Relaxed structures from a DFT study of Sn on Si's site at the C core of the basal 90° Shockley partial in SiC (P63mc)

They can include metastable forms and reference structures, such as a clean host or a free molecule. Learned potentials proposed many of the starting structures, and made any amorphous part.

The defect in the dipole's cell (C448Si447Sn), relaxed in r2SCAN:
896
Lattice="19.5527 -20.1928 -1.5565 17.7566 20.1928 1.5522 0 0 12.3107" pbc="T T T"
Si 8.947 -2.411 -0.157
C 8.879 -5.518 -0.059
C 17.58 -17.964 -0.014
Si 19.371 -17.341 -0.009
C 19.456 -15.448 -0.01
Si 15.94 -14.795 -0.011
Si 21.244 -14.823 -0.011
C 15.971 -12.906 -0.011
C 21.284 -12.92 -0.013
Si 14.206 -12.277 -0.011
Si 19.513 -12.288 -0.012
Si 24.852 -12.307 -0.02
C 14.205 -10.404 -0.012
C 19.521 -10.396 -0.012
C 24.865 -10.396 -0.015
Si 12.429 -9.795 -0.014
Si 17.743 -9.767 -0.011
Si 23.084 -9.754 -0.012
Si 28.433 -9.755 -0.016
C 12.411 -7.921 -0.018
C 17.722 -7.875 -0.01
C 23.076 -7.844 -0.01
C 28.442 -7.827 -0.009
Si 8.878 -7.364 -0.033
Si 14.17 -7.285 -0.012
Si 19.491 -7.242 -0.009
Si 24.858 -7.196 -0.009
Si 30.235 -7.201 -0.017
C 14.128 -5.407 -0.009
C 19.438 -5.352 -0.008
C 24.83 -5.284 -0.004
C 30.261 -5.285 -0.021
Si 10.634 -4.911 -0.008
Si 5.405 -4.817 -0.019
Si 15.874 -4.75 -0.008
Si 21.203 -4.707 -0.009
Si 32.082 -4.686 -0.012
Si 26.619 -4.616 0.03
C 10.626 -3.091 0.017
C 5.485 -2.93 -0.017
C 15.773 -2.858 -0.002
C 21.09 -2.811 -0.011
C 32.164 -2.781 -0.017
Si 13.986 -2.255 0.002
Si 3.786 -2.239 0.012
Si 19.272 -2.198 -0.005
Si 24.644 -2.115 0.011
Si 30.376 -2.106 -0.029
C 13.781 -0.364 0.018
C 19.07 -0.312 0
C 36.011 -0.302 -0.006
C 26.565 -2.683 0.091
C 4.051 -0.346 0.072
Si 5.927 0.241 0.124
Si 11.979 0.224 0.121
Si 27.172 0.537 0.37
Si 9.385 0.2 1.231
C 8.053 -3.045 1.379
Si 25.082 0.534 1.403
C 8.963 2.097 1.42
C 20.232 -17.979 1.533
C 22.119 -15.465 1.529
C 16.807 -15.432 1.527
Si 18.585 -14.808 1.527
Si 23.919 -14.849 1.522
C 13.326 -12.884 1.528
C 18.624 -12.912 1.527
C 23.953 -12.937 1.521
Si 16.857 -12.282 1.527
Si 22.178 -12.294 1.525
C 11.549 -10.415 1.527
C 16.86 -10.399 1.527
C 22.191 -10.393 1.527
C 27.54 -10.404 1.522
Si 9.772 -9.814 1.524
Si 15.085 -9.778 1.527
Si 20.409 -9.762 1.528
Si 25.76 -9.751 1.524
C 9.763 -7.95 1.513
C 15.063 -7.895 1.525
C 20.392 -7.862 1.529
C 25.762 -7.829 1.529
Si 11.53 -7.336 1.529
Si 16.824 -7.258 1.528
Si 22.168 -7.225 1.529
Si 27.549 -7.184 1.534
C 6.249 -5.464 1.518
C 11.509 -5.478 1.534
C 16.772 -5.372 1.531
C 22.12 -5.33 1.531
C 27.558 -5.265 1.546
Si 8.021 -4.891 1.464
Si 13.238 -4.791 1.529
Si 18.527 -4.727 1.53
Si 23.893 -4.675 1.533
Si 29.385 -4.653 1.532
C 2.885 -2.872 1.542
C 13.161 -2.897 1.54
C 18.414 -2.833 1.532
C 23.778 -2.781 1.535
C 29.456 -2.757 1.533
Si 6.361 -2.365 1.532
Si 11.384 -2.319 1.534
Si 16.611 -2.217 1.539
Si 21.942 -2.175 1.532
Si 33.118 -2.171 1.527
C 21.699 -0.293 1.53
C 33.361 -0.279 1.5
Si 19.902 0.329 1.541
Si 35.162 0.337 1.524
Si 29.928 0.395 1.524
C 14.382 2.18 1.546
C 19.727 2.221 1.54
Si 5.181 2.797 1.545
Si 10.748 2.761 1.516
Si 16.155 2.823 1.543
Si 21.471 2.865 1.538
Si 31.859 2.894 1.544
C 5.248 4.699 1.536
C 10.685 4.666 1.53
C 16.068 4.714 1.54
C 21.397 4.749 1.544
C 31.922 4.779 1.543
Si 7.054 5.312 1.509
Si 12.469 5.321 1.537
Si 17.839 5.356 1.541
Si 28.427 5.456 1.548
C 7.076 7.234 1.526
C 12.443 7.232 1.539
C 17.798 7.252 1.542
C 23.118 7.281 1.547
C 28.426 7.32 1.543
Si 10.655 7.864 1.539
Si 16.013 7.873 1.542
Si 21.342 7.886 1.544
Si 26.651 7.912 1.548
C 10.659 9.78 1.542
C 16.007 9.768 1.543
C 21.328 9.763 1.542
C 26.642 9.772 1.539
Si 14.23 10.407 1.543
Si 19.558 10.396 1.543
Si 24.865 10.377 1.54
C 24.861 12.243 1.536
C 14.252 12.313 1.546
C 19.57 12.287 1.544
Si 16.04 12.932 1.546
Si 21.345 12.897 1.543
C 16.096 14.826 1.549
C 21.386 14.778 1.544
Si 17.891 15.451 1.55
Si 27.663 -2.092 1.607
C 11.139 -0.424 1.627
C 1.343 -0.316 1.551
C 16.395 -0.331 1.555
Si 3.149 0.302 1.568
Si 14.572 0.286 1.579
C 3.352 2.194 1.551
C 30.084 2.288 1.558
C 24.912 2.386 1.55
Si 26.664 2.99 1.601
C 26.666 4.845 1.573
Si 23.148 5.402 1.55
C 18.004 17.347 1.556
Si 16.256 17.996 1.552
C 28.158 -0.239 1.737
C 6.734 -0.529 1.759
C 8.256 -0.535 2.481
Si 8.798 -2.366 2.914
Si 8.881 -7.349 3.047
C 8.875 -5.491 3.023
Si 24.685 -2.119 3.043
C 24.415 -0.237 3
C 30.821 -0.248 3.014
Si 22.56 0.36 3.047
Si 7.938 2.725 2.974
C 7.952 4.647 3.026
C 17.575 -17.963 3.066
Si 19.367 -17.34 3.07
C 19.453 -15.448 3.067
Si 15.951 -14.782 3.067
Si 21.241 -14.822 3.066
C 15.978 -12.898 3.067
C 21.282 -12.92 3.064
Si 14.209 -12.279 3.068
Si 19.511 -12.288 3.066
Si 24.854 -12.309 3.057
C 14.208 -10.407 3.067
C 19.52 -10.396 3.067
C 24.867 -10.396 3.063
Si 12.433 -9.801 3.065
Si 17.742 -9.768 3.067
Si 23.085 -9.755 3.065
Si 28.433 -9.754 3.063
C 12.42 -7.935 3.06
C 17.72 -7.875 3.067
C 23.077 -7.844 3.067
C 28.442 -7.826 3.073
Si 14.173 -7.287 3.063
Si 19.489 -7.242 3.068
Si 24.859 -7.198 3.068
Si 30.235 -7.201 3.075
C 14.132 -5.409 3.063
C 19.435 -5.353 3.069
C 24.833 -5.288 3.068
C 30.263 -5.285 3.083
Si 5.404 -4.823 3.067
Si 10.614 -4.843 3.051
Si 15.873 -4.747 3.069
Si 21.2 -4.708 3.069
Si 32.088 -4.694 3.074
Si 26.623 -4.619 3.075
C 10.566 -2.95 3.059
C 5.487 -2.945 3.078
C 15.77 -2.854 3.075
C 21.082 -2.816 3.069
C 32.184 -2.8 3.078
C 26.574 -2.687 3.078
Si 3.779 -2.249 3.083
Si 13.978 -2.248 3.083
Si 19.265 -2.199 3.072
Si 30.414 -2.11 3.069
C 3.966 -0.35 3.111
C 13.7 -0.365 3.136
C 19.051 -0.315 3.07
C 36.001 -0.301 3.075
Si 5.758 0.238 3.147
Si 0.503 0.322 3.094
Si 17.251 0.311 3.082
Si 32.565 0.362 3.052
C 6.066 2.131 3.068
C 11.661 2.124 3.085
C 17.072 2.205 3.079
C 22.356 2.246 3.08
C 32.712 2.256 3.076
C 27.528 2.376 3.148
Si 2.487 2.831 3.093
Si 13.453 2.785 3.087
Si 18.827 2.844 3.076
Si 24.073 2.929 3.1
Si 34.486 2.871 3.077
Si 29.278 2.998 3.093
C 13.377 4.685 3.078
C 18.741 4.731 3.079
C 24.031 4.8 3.1
C 29.301 4.85 3.082
Si 9.757 5.286 3.064
Si 15.157 5.338 3.08
Si 20.501 5.373 3.081
Si 25.783 5.443 3.107
Si 31.071 5.435 3.082
C 9.758 7.215 3.074
C 15.122 7.242 3.08
C 20.463 7.262 3.082
C 25.77 7.308 3.091
Si 7.977 7.868 3.069
Si 13.333 7.865 3.08
Si 18.683 7.879 3.081
Si 23.993 7.9 3.086
Si 29.31 7.915 3.082
C 13.332 9.772 3.082
C 18.672 9.766 3.081
C 23.982 9.766 3.08
Si 11.554 10.426 3.08
Si 16.899 10.401 3.082
Si 22.21 10.387 3.081
C 11.569 12.349 3.084
C 16.918 12.299 3.084
C 22.213 12.266 3.081
Si 18.699 12.918 3.084
Si 23.986 12.861 3.075
Si 13.367 12.955 3.084
C 18.752 14.808 3.087
C 13.412 14.855 3.085
Si 20.537 15.426 3.086
Si 15.222 15.47 3.087
C 15.329 17.368 3.089
Si 18.909 17.98 3.095
Si 11.814 0.22 3.196
Si 27.878 0.564 3.443
Si 8.322 0.211 4.281
C 8.046 -3.019 4.498
Si 29.971 0.541 4.472
C 8.791 2.082 4.501
C 20.231 -17.977 4.608
Si 22.037 -17.358 4.611
C 22.119 -15.463 4.604
C 16.805 -15.434 4.606
Si 18.584 -14.809 4.607
Si 23.919 -14.848 4.597
C 13.323 -12.891 4.607
C 18.624 -12.913 4.606
C 23.954 -12.936 4.597
Si 16.857 -12.282 4.607
Si 22.179 -12.294 4.602
C 11.55 -10.415 4.604
C 16.86 -10.399 4.606
C 22.191 -10.393 4.604
C 27.538 -10.403 4.599
Si 9.773 -9.814 4.599
Si 15.085 -9.777 4.605
Si 20.41 -9.761 4.605
Si 25.76 -9.75 4.602
C 9.765 -7.952 4.586
C 15.063 -7.893 4.604
C 20.394 -7.86 4.606
C 25.761 -7.827 4.607
Si 11.529 -7.332 4.589
Si 16.824 -7.257 4.606
Si 22.17 -7.222 4.606
Si 27.544 -7.175 4.612
C 6.252 -5.468 4.599
C 11.508 -5.47 4.58
C 16.772 -5.372 4.607
C 22.127 -5.325 4.607
C 27.535 -5.241 4.625
Si 8.015 -4.878 4.558
Si 13.246 -4.802 4.602
Si 18.527 -4.727 4.608
Si 23.904 -4.668 4.606
Si 29.339 -4.602 4.609
C 2.888 -2.866 4.624
C 13.18 -2.921 4.61
C 18.413 -2.834 4.611
C 23.812 -2.766 4.597
C 29.338 -2.628 4.605
Si 11.41 -2.371 4.619
Si 6.369 -2.303 4.611
Si 16.613 -2.218 4.614
Si 21.953 -2.173 4.6
Si 33.128 -2.172 4.609
C 1.358 -0.317 4.642
C 16.412 -0.331 4.62
C 21.7 -0.293 4.576
C 33.362 -0.281 4.607
Si 14.601 0.288 4.635
Si 19.9 0.328 4.597
Si 35.16 0.338 4.618
Si 25.122 0.387 4.599
C 3.366 2.189 4.635
C 14.399 2.182 4.619
C 19.722 2.22 4.614
C 24.959 2.284 4.632
C 30.142 2.391 4.621
Si 10.68 2.69 4.595
Si 5.2 2.783 4.628
Si 16.163 2.826 4.618
Si 21.464 2.865 4.615
Si 31.893 2.936 4.618
C 10.652 4.627 4.608
C 5.255 4.689 4.615
C 16.073 4.716 4.618
C 21.394 4.75 4.62
C 26.663 4.832 4.649
C 31.942 4.808 4.619
Si 7.061 5.299 4.587
Si 12.451 5.301 4.614
Si 17.841 5.358 4.618
Si 23.141 5.415 4.626
Si 28.427 5.445 4.631
C 7.079 7.227 4.603
C 12.435 7.222 4.616
C 17.8 7.253 4.62
C 23.114 7.288 4.624
C 28.426 7.313 4.623
Si 10.652 7.864 4.612
Si 16.014 7.873 4.619
Si 21.339 7.889 4.621
Si 26.651 7.91 4.627
C 10.659 9.781 4.617
C 16.007 9.768 4.62
C 21.326 9.765 4.62
C 26.642 9.77 4.617
Si 14.231 10.409 4.619
Si 19.556 10.396 4.621
Si 24.867 10.38 4.618
C 24.864 12.249 4.613
C 14.251 12.316 4.622
C 19.569 12.286 4.622
Si 16.04 12.933 4.623
Si 21.344 12.895 4.621
C 16.095 14.827 4.625
C 21.384 14.776 4.623
Si 17.891 15.452 4.627
C 18.003 17.35 4.633
Si 16.253 17.996 4.63
Si 27.382 -2.063 4.673
C 6.583 -0.405 4.691
Si 3.177 0.298 4.669
Si 26.67 2.972 4.675
C 11.015 -0.538 4.807
C 26.896 -0.232 4.799
C 9.468 -0.567 5.475
Si 8.971 -2.397 5.962
C 17.58 -17.964 6.142
Si 19.371 -17.341 6.147
C 19.456 -15.448 6.145
Si 15.94 -14.795 6.144
Si 21.244 -14.823 6.144
C 15.971 -12.906 6.144
C 21.284 -12.92 6.142
Si 14.206 -12.277 6.144
Si 19.513 -12.288 6.144
Si 24.853 -12.307 6.135
C 14.205 -10.404 6.143
C 19.521 -10.396 6.144
C 24.866 -10.396 6.141
Si 12.429 -9.794 6.142
Si 17.743 -9.767 6.144
Si 23.084 -9.754 6.143
Si 28.432 -9.754 6.139
C 12.412 -7.921 6.138
C 17.722 -7.875 6.144
C 23.076 -7.844 6.145
C 28.442 -7.826 6.146
Si 8.88 -7.361 6.121
Si 14.171 -7.286 6.143
Si 19.491 -7.242 6.145
Si 24.858 -7.196 6.146
Si 30.235 -7.201 6.138
C 8.885 -5.514 6.093
C 14.13 -5.409 6.145
C 19.438 -5.352 6.145
C 30.261 -5.285 6.134
Si 10.64 -4.903 6.129
Si 5.406 -4.815 6.136
Si 15.875 -4.751 6.148
Si 21.203 -4.707 6.145
Si 32.082 -4.686 6.144
C 10.646 -3.08 6.13
C 5.487 -2.929 6.14
C 21.09 -2.812 6.142
C 32.164 -2.781 6.139
Si 19.272 -2.199 6.146
Si 30.376 -2.106 6.126
C 19.07 -0.313 6.145
C 24.236 -0.261 6.102
C 30.643 -0.215 6.079
Si 22.493 0.35 6.127
Si 32.497 0.372 6.125
C 11.687 2.125 6.138
Si 7.95 2.727 6.087
Si 13.466 2.797 6.15
C 7.956 4.652 6.123
Si 9.754 5.304 6.136
C 9.756 7.227 6.146
Si 7.976 7.871 6.145
C 24.83 -5.284 6.151
Si 26.619 -4.616 6.186
C 15.776 -2.859 6.154
C 26.565 -2.683 6.246
Si 13.989 -2.256 6.156
Si 3.788 -2.239 6.168
Si 24.644 -2.115 6.166
C 13.791 -0.365 6.177
C 4.051 -0.346 6.229
C 36.011 -0.302 6.15
Si 11.988 0.224 6.187
Si 0.498 0.324 6.168
Si 17.261 0.311 6.156
C 6.097 2.142 6.184
C 17.071 2.205 6.159
C 22.347 2.245 6.15
C 32.7 2.257 6.155
C 27.516 2.353 6.227
Si 18.828 2.842 6.156
Si 24.067 2.933 6.154
Si 29.27 2.946 6.175
Si 34.482 2.868 6.158
C 13.382 4.694 6.154
C 18.743 4.73 6.157
C 24.028 4.801 6.158
C 29.294 4.819 6.169
Si 15.161 5.343 6.155
Si 20.502 5.372 6.159
Si 25.783 5.44 6.181
Si 31.064 5.424 6.16
C 15.124 7.245 6.157
C 20.464 7.261 6.16
C 25.769 7.307 6.167
Si 13.335 7.868 6.153
Si 18.684 7.879 6.159
Si 23.993 7.9 6.163
Si 29.311 7.916 6.16
C 13.335 9.772 6.156
C 18.672 9.766 6.159
C 23.982 9.766 6.158
Si 11.556 10.421 6.157
Si 16.899 10.403 6.159
Si 22.21 10.387 6.159
C 11.575 12.338 6.162
C 16.918 12.301 6.161
C 22.214 12.266 6.158
Si 18.699 12.919 6.162
Si 23.988 12.86 6.154
Si 13.37 12.953 6.163
C 18.752 14.81 6.165
C 13.418 14.851 6.167
Si 20.537 15.429 6.165
Si 15.225 15.468 6.166
C 15.335 17.366 6.17
Si 18.911 17.981 6.176
Si 5.928 0.244 6.28
Si 27.172 0.537 6.526
Si 9.383 0.191 7.318
C 8.072 -3.03 7.519
Si 8.028 -4.881 7.613
C 11.098 -0.489 7.608
Si 25.081 0.534 7.558
C 8.969 2.096 7.562
Si 10.74 2.805 7.649
C 20.232 -17.979 7.689
C 22.12 -15.465 7.685
C 16.807 -15.432 7.682
Si 18.585 -14.808 7.683
Si 23.92 -14.849 7.677
C 13.326 -12.884 7.683
C 18.624 -12.912 7.682
C 23.954 -12.937 7.676
Si 16.857 -12.282 7.682
Si 22.179 -12.294 7.681
C 11.549 -10.414 7.682
C 16.86 -10.399 7.682
C 22.191 -10.394 7.682
C 27.539 -10.402 7.677
Si 9.772 -9.812 7.68
Si 15.084 -9.778 7.682
Si 20.409 -9.762 7.683
Si 25.76 -9.751 7.68
C 9.764 -7.948 7.668
C 15.063 -7.895 7.681
C 20.392 -7.862 7.684
C 25.762 -7.829 7.684
Si 11.529 -7.33 7.682
Si 16.826 -7.26 7.682
Si 22.168 -7.225 7.684
Si 27.549 -7.184 7.689
C 6.255 -5.459 7.672
C 11.507 -5.469 7.684
C 16.776 -5.377 7.684
C 22.12 -5.331 7.685
C 27.557 -5.265 7.701
Si 13.241 -4.792 7.683
Si 18.53 -4.729 7.685
Si 23.893 -4.675 7.688
Si 29.385 -4.653 7.687
C 2.887 -2.871 7.699
C 13.168 -2.901 7.694
C 18.42 -2.836 7.686
C 23.778 -2.781 7.69
C 29.456 -2.757 7.688
Si 6.372 -2.36 7.683
Si 11.386 -2.34 7.657
Si 16.621 -2.221 7.692
Si 21.942 -2.175 7.686
Si 33.118 -2.171 7.682
C 1.343 -0.316 7.707
C 16.426 -0.333 7.697
C 21.698 -0.293 7.684
C 33.361 -0.279 7.656
Si 3.15 0.303 7.725
Si 14.618 0.283 7.718
Si 19.901 0.328 7.692
Si 35.162 0.337 7.68
Si 29.928 0.395 7.679
C 3.353 2.195 7.707
C 14.383 2.181 7.703
C 19.727 2.22 7.695
C 30.084 2.288 7.713
C 24.912 2.385 7.706
Si 5.182 2.798 7.7
Si 16.157 2.826 7.698
Si 21.471 2.864 7.694
Si 31.859 2.894 7.699
C 5.249 4.699 7.691
C 10.679 4.697 7.67
C 16.071 4.718 7.695
C 21.397 4.749 7.699
C 26.666 4.845 7.729
C 31.922 4.779 7.698
Si 7.057 5.311 7.664
Si 12.47 5.335 7.689
Si 17.841 5.358 7.695
Si 23.148 5.402 7.706
Si 28.427 5.456 7.703
C 7.078 7.234 7.682
C 12.444 7.242 7.693
C 17.8 7.253 7.697
C 23.118 7.281 7.702
C 28.426 7.32 7.698
Si 10.654 7.866 7.69
Si 16.016 7.878 7.695
Si 21.342 7.886 7.699
Si 26.65 7.912 7.704
C 10.658 9.782 7.696
C 16.008 9.771 7.697
C 21.328 9.764 7.698
C 26.643 9.772 7.694
Si 14.23 10.408 7.697
Si 19.558 10.396 7.698
Si 24.866 10.379 7.696
C 24.863 12.245 7.691
C 14.252 12.314 7.701
C 19.571 12.287 7.7
Si 16.04 12.933 7.701
Si 21.346 12.897 7.698
C 16.096 14.826 7.705
C 21.387 14.779 7.7
Si 17.891 15.451 7.705
C 18.004 17.347 7.712
Si 16.256 17.996 7.708
Si 27.662 -2.091 7.762
Si 26.664 2.99 7.757
C 6.743 -0.524 7.918
C 28.158 -0.239 7.893
C 8.282 -0.527 8.632
Si 8.806 -2.362 9.064
Si 7.944 2.716 9.127
C 17.575 -17.963 9.221
Si 19.367 -17.34 9.225
C 19.453 -15.447 9.222
Si 15.95 -14.782 9.222
Si 21.242 -14.822 9.222
C 15.978 -12.898 9.222
C 21.283 -12.92 9.22
Si 14.209 -12.279 9.223
Si 19.511 -12.288 9.221
Si 24.855 -12.309 9.213
C 14.207 -10.406 9.222
C 19.521 -10.396 9.222
C 24.867 -10.397 9.219
Si 12.432 -9.798 9.22
Si 17.742 -9.768 9.222
Si 23.085 -9.755 9.221
Si 28.432 -9.754 9.219
C 12.418 -7.93 9.216
C 17.721 -7.876 9.223
C 23.077 -7.844 9.223
C 28.442 -7.826 9.229
Si 8.881 -7.345 9.202
Si 14.173 -7.286 9.219
Si 19.49 -7.243 9.223
Si 24.859 -7.197 9.223
Si 30.235 -7.201 9.23
C 8.876 -5.484 9.177
C 14.134 -5.408 9.22
C 19.436 -5.354 9.225
C 24.833 -5.288 9.224
C 30.263 -5.285 9.239
Si 5.407 -4.821 9.221
Si 10.615 -4.837 9.206
Si 15.883 -4.758 9.225
Si 21.201 -4.709 9.224
Si 32.088 -4.694 9.229
Si 26.622 -4.619 9.23
C 5.494 -2.942 9.229
C 10.575 -2.937 9.214
C 15.791 -2.874 9.232
C 21.084 -2.817 9.225
C 32.183 -2.8 9.234
C 26.573 -2.687 9.233
Si 14.011 -2.277 9.237
Si 3.784 -2.248 9.237
Si 19.269 -2.201 9.228
Si 24.685 -2.119 9.199
Si 30.414 -2.11 9.225
C 19.057 -0.316 9.226
C 36.001 -0.301 9.231
C 24.413 -0.237 9.155
C 30.821 -0.248 9.17
Si 0.503 0.322 9.249
Si 17.261 0.31 9.238
Si 22.558 0.359 9.203
Si 32.564 0.362 9.207
C 6.069 2.132 9.223
C 17.073 2.205 9.234
C 22.356 2.246 9.235
C 11.649 2.327 9.23
C 32.712 2.256 9.232
Si 2.488 2.832 9.249
Si 13.466 2.836 9.237
Si 18.827 2.844 9.232
Si 34.486 2.871 9.232
Si 29.278 2.998 9.248
C 7.956 4.644 9.182
C 13.393 4.722 9.232
C 18.742 4.731 9.234
C 29.301 4.85 9.238
Si 9.756 5.298 9.217
Si 15.168 5.356 9.235
Si 20.502 5.374 9.237
Si 31.071 5.435 9.237
C 9.757 7.223 9.229
C 15.128 7.255 9.236
C 20.463 7.262 9.237
C 25.769 7.308 9.246
Si 7.977 7.871 9.224
Si 13.336 7.871 9.235
Si 18.684 7.88 9.236
Si 23.993 7.901 9.241
Si 29.31 7.916 9.238
C 13.333 9.776 9.237
C 18.672 9.766 9.237
C 23.982 9.767 9.236
Si 11.553 10.427 9.236
Si 16.899 10.403 9.237
Si 22.21 10.389 9.236
C 11.569 12.349 9.24
C 16.918 12.3 9.24
C 22.215 12.269 9.236
Si 18.699 12.919 9.24
Si 23.989 12.865 9.23
Si 13.367 12.955 9.239
C 18.753 14.809 9.243
C 13.412 14.855 9.24
Si 20.538 15.427 9.241
Si 15.222 15.47 9.243
C 15.328 17.368 9.244
C 13.882 -0.417 9.279
C 3.971 -0.35 9.266
Si 5.764 0.241 9.303
C 27.528 2.376 9.303
Si 24.072 2.928 9.256
C 24.031 4.799 9.255
Si 25.783 5.443 9.262
Si 18.91 17.98 9.251
Sn 11.814 0.227 9.398
Si 27.878 0.564 9.598
Si 8.337 0.205 10.47
Si 29.971 0.541 10.627
C 9.764 -7.95 10.741
Si 11.527 -7.328 10.746
C 11.503 -5.464 10.741
Si 8.017 -4.875 10.714
C 8.053 -3.013 10.656
C 21.699 -0.293 10.734
C 8.802 2.082 10.663
Si 7.064 5.297 10.744
C 20.231 -17.978 10.762
Si 22.037 -17.358 10.766
C 22.119 -15.463 10.759
C 16.805 -15.434 10.761
Si 18.584 -14.809 10.762
Si 23.919 -14.848 10.752
C 13.323 -12.891 10.762
C 18.623 -12.913 10.761
C 23.954 -12.936 10.752
Si 16.857 -12.282 10.762
Si 22.179 -12.294 10.757
C 11.549 -10.414 10.759
C 16.86 -10.398 10.762
C 22.191 -10.393 10.759
C 27.538 -10.403 10.755
Si 9.772 -9.813 10.754
Si 15.084 -9.776 10.761
Si 20.41 -9.761 10.761
Si 25.76 -9.75 10.758
C 15.062 -7.893 10.76
C 20.394 -7.86 10.762
C 25.761 -7.827 10.763
Si 16.825 -7.26 10.763
Si 22.17 -7.222 10.762
Si 27.544 -7.175 10.768
C 6.254 -5.467 10.754
C 16.775 -5.377 10.766
C 22.127 -5.325 10.763
C 27.535 -5.241 10.78
Si 13.245 -4.802 10.76
Si 18.529 -4.729 10.765
Si 23.904 -4.668 10.761
Si 29.339 -4.602 10.764
C 2.889 -2.866 10.777
C 13.174 -2.916 10.768
C 18.419 -2.836 10.769
C 23.812 -2.766 10.753
C 29.338 -2.628 10.76
Si 11.391 -2.406 10.817
Si 6.372 -2.302 10.766
Si 16.622 -2.221 10.773
Si 21.953 -2.173 10.757
Si 33.128 -2.172 10.764
Si 27.381 -2.063 10.828
C 6.586 -0.404 10.844
C 1.359 -0.316 10.797
C 16.44 -0.332 10.789
C 33.362 -0.281 10.762
Si 3.178 0.298 10.823
Si 14.642 0.285 10.8
Si 19.899 0.327 10.756
Si 35.16 0.338 10.773
Si 25.121 0.386 10.754
C 3.368 2.189 10.79
C 14.396 2.182 10.77
C 19.722 2.22 10.77
C 24.959 2.284 10.787
C 30.142 2.391 10.777
Si 10.674 2.747 10.764
Si 5.203 2.783 10.784
Si 16.163 2.828 10.772
Si 21.464 2.865 10.771
Si 31.893 2.937 10.773
Si 26.67 2.972 10.83
C 5.257 4.689 10.771
C 10.647 4.663 10.777
C 16.074 4.719 10.773
C 21.394 4.75 10.775
C 26.663 4.832 10.804
C 31.942 4.808 10.774
Si 12.455 5.316 10.771
Si 17.843 5.359 10.774
Si 23.141 5.415 10.782
Si 28.427 5.446 10.786
C 7.081 7.226 10.759
C 12.437 7.231 10.773
C 17.801 7.254 10.775
C 23.114 7.288 10.779
C 28.426 7.313 10.779
Si 10.652 7.866 10.77
Si 16.017 7.878 10.775
Si 21.339 7.889 10.777
Si 26.651 7.911 10.782
C 10.658 9.782 10.773
C 16.008 9.771 10.777
C 21.326 9.766 10.775
C 26.643 9.771 10.772
Si 14.231 10.411 10.776
Si 19.557 10.397 10.776
Si 24.867 10.381 10.773
C 14.251 12.317 10.778
C 19.57 12.287 10.778
C 24.865 12.251 10.768
Si 16.041 12.934 10.779
Si 21.345 12.897 10.776
C 16.095 14.827 10.781
C 21.387 14.778 10.778
Si 17.891 15.452 10.782
C 18.003 17.35 10.788
Si 16.253 17.996 10.785
C 26.896 -0.232 10.954
C 10.939 -0.621 11.17
C 9.435 -0.581 11.737
C 30.643 -0.215 12.234
C 24.236 -0.261 12.258
Si 0.499 0.323 12.323
Si 17.26 0.312 12.326
Si 22.493 0.35 12.284
Si 32.497 0.372 12.28
C 6.098 2.14 12.34
C 11.685 2.124 12.294
C 17.07 2.205 12.316
C 22.347 2.245 12.306
C 32.7 2.257 12.311
Si 7.952 2.725 12.25
Si 13.464 2.796 12.304
Si 18.827 2.842 12.312
Si 24.067 2.933 12.309
Si 29.27 2.946 12.331
Si 34.482 2.868 12.314
C 7.957 4.65 12.283
C 13.381 4.693 12.307
C 18.742 4.73 12.314
C 24.028 4.801 12.314
C 29.294 4.819 12.324
Si 9.754 5.305 12.307
Si 15.161 5.343 12.31
Si 20.502 5.372 12.315
Si 25.783 5.44 12.336
Si 31.064 5.424 12.315
C 9.756 7.227 12.311
C 15.124 7.245 12.311
C 20.463 7.261 12.315
C 25.769 7.307 12.322
Si 7.976 7.872 12.303
Si 13.335 7.868 12.311
Si 18.684 7.879 12.315
Si 23.993 7.9 12.318
Si 29.31 7.917 12.315
C 13.335 9.772 12.313
C 18.672 9.766 12.315
C 23.982 9.766 12.312
Si 11.556 10.421 12.314
Si 16.899 10.403 12.316
Si 22.21 10.388 12.314
C 11.575 12.337 12.318
C 16.918 12.301 12.318
C 22.215 12.267 12.314
Si 18.699 12.92 12.317
Si 23.989 12.861 12.309
Si 13.37 12.953 12.319
C 18.752 14.81 12.32
C 13.418 14.851 12.322
Si 20.538 15.429 12.319
Si 15.225 15.468 12.321
C 15.335 17.366 12.325
Si 18.912 17.981 12.331
C 27.516 2.353 12.382
